Relaxed surfaces of Cu2HgSiS4 (I-42m)

Miller indices refer to the conventional cell with roughly a = 5.4 Å, c = 10.3 Å. A slab's termination, or an adsorbate's site, needn't be the most stable one. Unless it was free, the lattice is the bulk crystal's, which may come from another functional.

A (101) slab (12 Cu, 6 Hg, 24 S and 6 Si atoms), relaxed in r2SCAN+rVV10 with the first 18 atoms held:
48
Lattice="6.3996 0 0 -1.7639 9.8578 0 0 0 28.5607" pbc="T T F"
Hg 4.082 1.09 11.877
Hg 0 6.019 11.877
S 3.011 3.296 12.605
S -1.071 8.225 12.605
Cu 0.882 2.595 13.079
Cu 3.2 7.524 13.079
S -0.24 4.43 13.867
S 2.078 9.358 13.867
Si 4.082 4.099 14.28
Si 0 9.028 14.28
S 0.693 0.982 14.694
S 3.011 5.911 14.694
Cu 4.964 0.675 15.482
Cu 0.882 5.604 15.482
S 4.146 2.762 15.955
S 0.064 7.691 15.955
Hg 1.764 2.18 16.684
Hg 4.082 7.109 16.684
S 5.294 2.465 7.73
S 1.405 7.034 7.697
Hg 5.966 0.243 7.976
Cu 3.399 1.78 8.833
S 2.009 3.519 8.843
Cu -0.412 6.45 8.764
S 4.422 8.047 9.065
Si 2.24 7.79 9.403
Si 0.071 3.082 9.481
S 1.268 9.705 9.877
S 5.251 4.776 9.974
Cu 3.057 4.456 10.615
Cu -0.883 9.41 10.636
S 0.085 1.663 11.114
S 2.383 6.583 11.179
S 0.628 4.353 17.36
S 3.052 9.354 17.465
Cu 0.923 8.586 17.88
Cu 4.93 3.601 17.97
S 3.742 5.475 18.631
S 1.594 0.57 18.683
Si 5.886 0.433 19.108
Si 1.675 4.966 19.133
S 0.52 6.853 19.434
Cu 2.741 2.172 19.736
S 4.96 2.185 19.739
Cu 4.728 7.045 19.823
Hg 2.181 8.043 20.558
S 1.664 3.819 20.801
S 4.3 8.983 20.896

A (112) slab (8 Cu, 4 Hg, 16 S and 4 Si atoms), relaxed in r2SCAN+rVV10 with the first 12 atoms held:
32
Lattice="6.3996 0 0 0 7.7028 0 0 0 26.3183" pbc="T T F"
Hg 1.764 0 10.953
Cu 4.964 1.926 10.953
Si 1.764 3.851 10.953
Cu 4.964 5.777 10.953
S 1.828 3.851 13.097
S 4.774 1.673 13.222
S 4.774 6.03 13.222
S 1.524 0 13.5
Si 5.846 0 14.029
Cu 2.646 1.926 14.029
Hg 5.846 3.851 14.029
Cu 2.646 5.777 14.029
S 3.07 1.62 7.002
S 3.07 6.082 7.002
S 6.136 0 7.079
Hg 3.616 3.851 7.83
Si 4.194 0 7.891
Cu 1.141 1.374 8.126
Cu 1.141 6.329 8.126
S 4.174 0 10.041
S 0.666 2.196 10.136
S 0.666 5.507 10.136
S 3.834 3.851 10.419
S 5.864 0 16.18
S 2.479 2.231 16.291
S 2.479 5.472 16.291
Cu 0.306 2.021 16.549
Cu 0.306 5.682 16.549
S 5.526 3.851 16.645
Hg 3.296 0 16.744
Si 3.487 3.851 17.441
S 3.319 3.851 19.389

A (101) slab (20 Cu, 10 Hg, 40 S and 10 Si atoms), relaxed in r2SCAN+rVV10:
80
Lattice="5.4467 0 0 0 11.5825 0 0 0 38.1744" pbc="T T F"
S 0.939 3.51 7.726
Hg 4.776 1.05 7.808
S 4.01 10.005 7.792
S 4.273 6.211 8.717
Cu 5.164 8.312 8.705
Cu 2.565 2.469 8.825
S 1.592 0.466 9.153
Si 5.432 4.545 9.348
Si 2.805 10.335 9.499
S 1.672 8.539 9.82
S 4.253 2.896 10.176
Cu 2.918 6.71 10.455
Cu 0.019 0.996 10.743
S 1.216 5.242 11.005
S 3.963 10.923 11.223
Hg 0.087 8.979 11.79
Hg 2.537 3.4 12.086
S 3.938 7.097 12.527
S 1.219 1.322 12.682
Cu 0.075 5.487 13
Cu 2.76 11.274 13.116
S 1.564 9.462 13.831
S 4.325 3.725 13.895
Si 2.774 7.731 14.217
Si 0.01 1.954 14.33
S 4.285 0.215 14.745
S 1.578 6.002 14.652
Cu 2.757 4.228 15.501
Cu 0.039 9.976 15.456
S 3.936 8.352 15.915
S 1.216 2.599 15.982
Hg 2.716 0.673 16.718
Hg 0.059 6.468 16.658
S 3.944 4.577 17.427
S 1.209 10.319 17.399
Cu 0.025 2.942 17.905
Cu 2.766 8.697 17.859
S 4.307 1.124 18.668
S 1.562 6.924 18.681
Si 2.755 5.193 19.099
Si 0.031 10.956 19.076
S 1.584 3.443 19.507
S 4.286 9.225 19.494
Cu 2.749 1.625 20.269
Cu 0.042 7.452 20.315
S 1.221 11.573 20.747
S 3.932 5.83 20.775
Hg 5.44 3.894 21.457
Hg 2.782 9.682 21.517
S 3.94 1.968 22.192
S 1.212 7.797 22.259
Cu 0.034 0.339 22.674
Cu 2.762 6.173 22.718
S 1.562 4.352 23.429
S 4.301 10.147 23.522
Si 2.733 2.613 23.845
Si 0.05 8.419 23.957
S 1.602 0.842 24.279
S 4.287 6.688 24.343
Cu 0.037 4.876 25.058
Cu 2.799 10.663 25.175
S 3.942 3.245 25.492
S 1.214 9.052 25.647
Hg 5.261 1.168 26.088
Hg 2.811 7.171 26.384
S 1.24 5.226 26.952
S 3.939 10.907 27.169
Cu 2.742 3.571 27.431
Cu 0.195 9.44 27.72
S 1.53 1.671 27.999
S 4.395 7.611 28.354
Si 0.082 5.815 28.675
Si 2.709 0.023 28.826
S 4.315 4.101 29.021
Cu 5.288 2.098 29.349
Cu 2.441 7.837 29.469
S 1.549 9.939 29.457
S 3.663 1.057 30.449
Hg 2.053 3.517 30.366
S 1.287 6.145 30.382

A (101) slab (6 Cu, 3 Hg, 12 S and 3 Si atoms), relaxed in r2SCAN+rVV10 with the first 8 atoms held:
24
Lattice="5.4467 0 0 -2.7234 5.7912 0 0 0 27.8321" pbc="T T F"
Hg 2.723 3.23 11.877
S 1.183 1.322 12.605
Cu 0 5.485 13.079
S -1.183 3.689 13.867
Si 0 1.949 14.28
S 4.264 0.209 14.694
Cu 2.723 4.205 15.482
S 1.183 2.577 15.955
Hg 4.437 0.935 7.211
S 1.166 3.822 7.759
Cu 2.552 2.31 8.623
S 1.49 0.336 8.931
Si 0.039 4.472 9.411
S -1.134 2.73 9.984
Cu 0.077 0.863 10.612
S 1.176 5.124 11.145
Hg 2.778 0.673 16.757
S -1.53 4.568 17.359
Cu 0.085 3.043 17.957
S 4.364 1.203 18.67
Si 2.828 5.178 19.156
S 1.514 3.575 19.619
Cu 2.411 1.544 19.753
S -1.32 5.649 20.696

A (101) slab (6 Cu, 3 Hg, 12 S and 3 Si atoms), relaxed in r2SCAN+rVV10 with the first 8 atoms held:
24
Lattice="5.4467 0 0 -2.7234 5.7912 0 0 0 27.8321" pbc="T T F"
Hg 2.723 3.23 11.877
S 1.183 1.322 12.605
Cu 0 5.485 13.079
S -1.183 3.689 13.867
Si 0 1.949 14.28
S 4.264 0.209 14.694
Cu 2.723 4.205 15.482
S 1.183 2.577 15.955
Hg 4.408 0.983 7.143
S 1.197 3.834 7.779
Cu 2.556 2.291 8.635
S 1.485 0.323 8.932
Si 0.048 4.472 9.41
S -1.125 2.725 9.986
Cu 0.078 0.858 10.613
S 1.177 5.122 11.155
Hg 2.783 0.678 16.761
S -1.532 4.576 17.359
Cu 0.084 3.053 17.957
S 4.363 1.211 18.674
Si 2.826 5.187 19.155
S 1.514 3.584 19.617
Cu 2.409 1.553 19.757
S -1.324 5.656 20.695

A (321) slab (14 Cu, 7 Hg, 28 S and 7 Si atoms), relaxed in r2SCAN+rVV10 with the first 22 atoms held:
56
Lattice="6.3996 0 0 1.21 15.8542 0 0 0 24.2273" pbc="T T F"
S 1.146 12.839 10.285
Cu 4.964 5.5 10.432
Si 1.21 14.919 10.806
S 2.835 6.221 10.874
S 5.532 15.432 10.935
S 6.917 9.328 11.131
Cu 2.646 8.483 11.18
Hg 4.082 2.048 11.553
S 1.7 2.953 11.78
Cu 6.728 11.467 11.927
Si 1.764 5.032 12.3
S 6.085 5.545 12.429
S 4.599 12.189 12.368
S 2.281 15.295 12.625
Cu 4.41 14.451 12.674
Hg 5.846 8.016 13.048
S 3.464 8.92 13.274
Cu 0.882 1.58 13.421
Si 3.528 10.999 13.795
S 5.153 2.302 13.862
S 1.45 11.512 13.923
S 2.835 5.408 14.12
S 4.265 0.912 7.056
Hg 1.823 13.629 7.122
S 6.662 10.135 7.674
S 1.873 3.387 7.793
S 4.547 13.555 7.967
Si 3.671 2.389 8.272
Cu 2.248 9.765 8.342
Cu 6.314 12.302 8.363
S 5.709 6.879 8.699
Cu 4.465 15.73 8.806
Hg 1.396 5.557 8.879
S 0.97 0.181 9.28
Si 5.885 8.947 9.267
Cu 0.799 2.42 9.649
S 5.056 3.357 9.572
S 3.884 9.604 9.663
Hg 3.754 12.371 9.966
Cu 5.004 4.552 14.243
S 5.367 14.889 14.681
Hg 1.469 14.007 14.82
Cu 2.962 7.52 15.062
Cu 6.443 10.231 15.087
Si 4.185 1.091 15.393
S 7.006 8.117 15.438
S 2.032 1.605 15.45
Hg 1.345 3.986 15.633
S 4.531 11.248 15.634
Cu 4.171 13.445 15.896
Si 5.397 7.008 16.244
S 5.616 4.931 16.462
Cu 0.605 0.358 16.693
S 3.786 7.813 17.127
S 2.526 14.217 17.065
S 5.126 1.431 17.181

A (110) slab (6 Cu, 3 Hg, 12 S and 3 Si atoms), relaxed in r2SCAN+rVV10:
24
Lattice="6.3996 0 0 -1.7639 6.1517 0 0 0 25.6942" pbc="T T F"
S 3.205 2.379 7.047
Cu 5.169 2.64 7.791
Si 2.498 3.098 8.847
S 2.184 5.228 8.844
S 0.402 2.529 9.125
Hg 6.085 0.117 9.293
S 3.458 2.316 10.633
Cu 3.346 0.009 10.848
Cu -0.832 3.133 10.959
S -0.585 5.391 11.172
Si 0.099 0.03 12.847
S 0.034 2.171 12.847
Hg 2.433 3.101 12.847
S 2.644 5.672 12.847
S -0.585 5.391 14.522
Cu -0.832 3.133 14.736
Cu 3.346 0.009 14.846
S 3.458 2.316 15.061
Hg 6.085 0.117 16.401
S 0.402 2.529 16.569
Si 2.498 3.098 16.847
S 2.184 5.228 16.85
Cu 5.169 2.64 17.903
S 3.205 2.379 18.647

A (211) slab (10 Cu, 5 Hg, 20 S and 5 Si atoms), relaxed in r2SCAN+rVV10 with the first 14 atoms held:
40
Lattice="6.3996 0 0 -0.5539 9.9991 0 0 0 25.5988" pbc="T T F"
S 5.153 2.939 10.702
Si 5.846 8.516 11.217
S 3.768 9.004 11.42
Cu 4.964 4.935 11.809
Hg 4.082 1.355 12.401
S 2.835 5.583 12.353
S 1.7 2.216 12.761
Cu 2.646 7.774 12.994
S 0.517 8.616 13.072
Si 1.764 4.194 13.586
S 6.085 4.682 13.79
Cu 0.882 0.613 14.178
S 5.153 1.261 14.723
Hg 5.846 7.032 14.771
S 4.886 4.379 7.428
S 3.738 1.107 7.808
Cu 0.447 3.837 8.045
S 2.886 7.47 7.952
Hg 5.796 0.2 8.464
Cu 4.618 6.315 8.643
Si 4.056 3.004 8.803
Cu 2.761 9.215 9.345
S 2.063 3.514 9.363
Hg 2.06 6.191 9.861
S 0.627 9.868 9.982
S 5.911 6.536 10.435
Cu 0.86 2.064 10.636
S 3.459 7.887 15.112
S 2.837 4.22 15.447
Cu 5.038 3.437 15.453
Si 3.634 9.844 16.066
S 2.035 0.275 16.194
Cu 3.003 6.187 16.637
Hg 1.338 2.595 16.737
S 0.633 6.705 17.123
Cu 0.008 8.815 17.108
S 5.621 3.416 17.705
Si 5.406 5.504 17.749
S 4.595 9.857 17.866
S 3.8 6.187 18.736

A (102) slab (12 Cu, 6 Hg, 24 S and 6 Si atoms), relaxed in r2SCAN+rVV10:
48
Lattice="5.4467 0 0 0 14.9383 0 0 0 23.7948" pbc="T T F"
S 1.072 3.565 6.886
S 1.593 10.81 7.011
S 1.533 7.333 7.072
S 1.285 14.431 7.302
Hg 2.526 1.848 7.655
Cu 2.131 5.286 7.727
Cu 2.529 12.661 7.842
Si 2.311 9.09 7.888
Cu 0.174 3.286 8.942
Cu 0.391 10.66 8.922
S 4.453 12.579 8.914
S 4.058 9.051 9.031
Si 0.104 14.44 9.023
Hg 0.006 6.708 9.05
S 3.827 4.86 9.197
S 4.351 1.285 9.254
Cu 2.762 1.288 10.94
S 1.512 3.237 10.855
Cu 2.834 8.702 10.927
Hg 2.791 12.584 10.862
S 1.198 14.535 10.895
Si 2.726 4.992 11.041
S 1.28 10.433 11.033
S 1.581 6.805 11.122
S 4.304 8.695 12.672
S 4.004 5.068 12.762
Si 0.003 10.508 12.753
S 3.921 0.966 12.899
Hg 0.068 2.916 12.933
Cu 0.111 6.798 12.868
S 4.236 12.263 12.94
Cu 0.039 14.213 12.855
S 1.627 14.216 14.541
S 1.104 10.64 14.598
Hg 2.729 8.792 14.745
Si 2.827 1.061 14.772
S 1.334 6.45 14.764
S 1.73 2.921 14.881
Cu 3.114 4.841 14.873
Cu 2.897 12.214 14.853
Si 5.034 6.41 15.907
Cu 5.252 2.84 15.952
Cu 4.854 10.215 16.067
Hg 5.25 13.653 16.14
S 4.009 1.069 16.493
S 4.256 8.167 16.723
S 4.316 4.691 16.784
S 3.795 11.936 16.909

A (103) slab (8 Cu, 4 Hg, 16 S and 4 Si atoms), relaxed in r2SCAN+rVV10 with the first 12 atoms held:
32
Lattice="5.4467 0 0 -2.7234 9.637 0 0 0 25.4821" pbc="T T F"
Hg 2.723 0.402 10.681
S 1.183 2.419 11.001
Cu 2.723 4.066 11.403
S 1.54 6.016 11.615
Si 2.723 7.73 12.125
S 1.54 9.444 12.635
Cu 0 1.757 12.847
S 3.906 3.404 13.249
Hg 0 5.421 13.569
S -1.54 7.438 13.89
Cu 0 9.085 14.292
S 1.54 1.398 14.504
S 1.058 3.05 7.369
S 1.021 6.96 7.736
Cu 2.674 1.795 7.918
Hg 2.583 5.253 8.265
S 4.396 0.855 8.722
Cu 2.246 8.281 8.956
Si 0.047 2.674 9.175
S -1.116 4.408 9.765
Cu 0.196 6.435 9.777
S -1.506 7.983 10.374
Si 2.734 3.087 15.012
S 1.615 4.868 15.502
Cu 2.926 6.761 15.876
S 1.253 8.387 16.088
Cu -0.297 4.663 16.566
Hg -0.014 1.04 16.662
S 3.819 2.878 16.832
Si -0.443 8.178 17.279
S -1.238 6.326 17.697
S 1.59 0.145 18.336

A (310) slab (12 Cu, 6 Hg, 24 S and 6 Si atoms), relaxed in r2SCAN+rVV10 with the first 22 atoms held:
48
Lattice="10.0144 0 0 -4.7976 8.7904 0 0 0 25.3356" pbc="T T F"
Cu 0.564 2.637 10.515
Cu 3.172 7.032 10.515
S -2.714 5.994 10.628
S 8.38 2.53 11.15
Hg 4.09 3.516 11.376
Si -3.316 7.911 11.376
S 1.168 6.81 11.602
S 4.727 7.522 12.124
Cu 5.007 0 12.237
Cu -2.399 4.395 12.237
S 1.73 3.357 12.35
S -1.988 8.683 12.872
Hg 8.533 0.879 13.098
Si 1.127 5.274 13.098
S 5.612 4.173 13.324
S -0.844 4.885 13.847
Cu 2.045 1.758 13.96
Cu 4.653 6.153 13.96
S 6.173 0.72 14.073
S 2.455 6.046 14.595
Si 5.571 2.637 14.821
Hg -1.835 7.032 14.821
S 3.498 2.427 7.111
S 0.717 4.503 7.881
S 6.944 3.126 8.138
Si 2.664 3.778 8.343
Cu -0.938 3.351 8.612
S 2.907 8.599 8.88
Cu 3.134 1.539 9.141
Cu 5.97 4.726 9.338
S 3.832 5.215 9.378
Si 7.037 1.592 9.609
S 1.283 0.535 9.778
Hg -0.268 5.728 9.89
S 5.036 1.319 10.448
S 0.058 1.425 15.056
Cu -1.081 3.303 15.481
S 3.583 2.432 15.564
Cu 1.668 7.884 15.6
S 5.886 6.726 15.789
S 6.818 3.51 16.379
Si -4.634 8.619 16.586
S -0.221 7.781 16.718
Cu 3.196 0.658 16.845
Hg 0.252 4.973 17.064
Hg 7.384 1.408 17.255
S 3.429 8.044 17.392
S 1.356 0.668 18.053

A (310) slab (12 Cu, 6 Hg, 24 S and 6 Si atoms), relaxed in r2SCAN+rVV10 with the first 22 atoms held:
48
Lattice="10.0144 0 0 -4.7976 8.7904 0 0 0 25.3356" pbc="T T F"
Cu 0.564 2.637 10.515
Cu 3.172 7.032 10.515
S -2.714 5.994 10.628
S 8.38 2.53 11.15
Hg 4.09 3.516 11.376
Si -3.316 7.911 11.376
S 1.168 6.81 11.602
S 4.727 7.522 12.124
Cu 5.007 0 12.237
Cu -2.399 4.395 12.237
S 1.73 3.357 12.35
S -1.988 8.683 12.872
Hg 8.533 0.879 13.098
Si 1.127 5.274 13.098
S 5.612 4.173 13.324
S -0.844 4.885 13.847
Cu 2.045 1.758 13.96
Cu 4.653 6.153 13.96
S 6.173 0.72 14.073
S 2.455 6.046 14.595
Si 5.571 2.637 14.821
Hg -1.835 7.032 14.821
S 3.497 2.425 7.11
S 0.714 4.501 7.878
S 6.942 3.127 8.138
Si 2.661 3.777 8.34
Cu -0.939 3.349 8.612
S 2.915 8.602 8.882
Cu 3.134 1.537 9.139
Cu 5.969 4.728 9.339
S 3.83 5.213 9.374
Si 7.037 1.595 9.611
S 1.282 0.536 9.777
Hg -0.265 5.727 9.891
S 5.036 1.317 10.445
S 0.056 1.418 15.059
Cu -1.074 3.306 15.487
S 3.585 2.442 15.554
Cu 1.663 7.873 15.615
S 5.883 6.715 15.781
S 6.819 3.51 16.374
Si -4.636 8.605 16.582
S -0.242 7.777 16.712
Cu 3.186 0.672 16.835
Hg 0.304 4.879 17.118
Hg 7.387 1.409 17.247
S 3.424 8.043 17.392
S 1.366 0.618 18.06
